Relaxed surfaces of AgInO2 (R-3m)

Miller indices refer to the conventional cell with roughly a = 3.3 Å, c = 18.9 Å. A slab's termination, or an adsorbate's site, needn't be the most stable one. Unless it was free, the lattice is the bulk crystal's, which may come from another functional.

A (01-12) slab with CO added as an adsorbate (Ag8CIn8O17), relaxed in r2SCAN with the first 16 atoms held:
34
Lattice="6.5685 0 0 0 6.5955 0 0 0 23.7709" pbc="T T F"
O 0 3.006 5.998
O 3.284 3.006 5.998
In 1.642 1.882 6.623
In 4.926 1.882 6.623
Ag 0 4.988 6.653
Ag 3.284 4.988 6.653
O 0 0.458 7.07
O 3.284 0.458 7.07
O 1.642 2.156 8.754
O 4.926 2.156 8.754
In 0 0.83 9.259
In 3.284 0.83 9.259
Ag 1.642 4.15 9.332
Ag 4.926 4.15 9.332
O 1.642 6.154 9.862
O 4.926 6.154 9.862
O 0 1.322 11.405
O 3.284 1.316 11.402
Ag 3.284 3.318 11.933
In 1.64 0.047 12.01
In 4.928 0.047 12.01
Ag 0.001 3.324 11.957
O 0 5.323 12.535
O 3.284 5.313 12.507
O 1.654 0.431 14.191
O 4.913 0.433 14.19
Ag 1.657 2.495 14.614
Ag 4.91 2.497 14.613
In 3.284 5.591 14.633
In -0.001 5.63 14.674
O 1.644 4.471 15.282
O 4.923 4.473 15.286
C 6.556 6.238 17.211
O 6.538 6.125 18.329
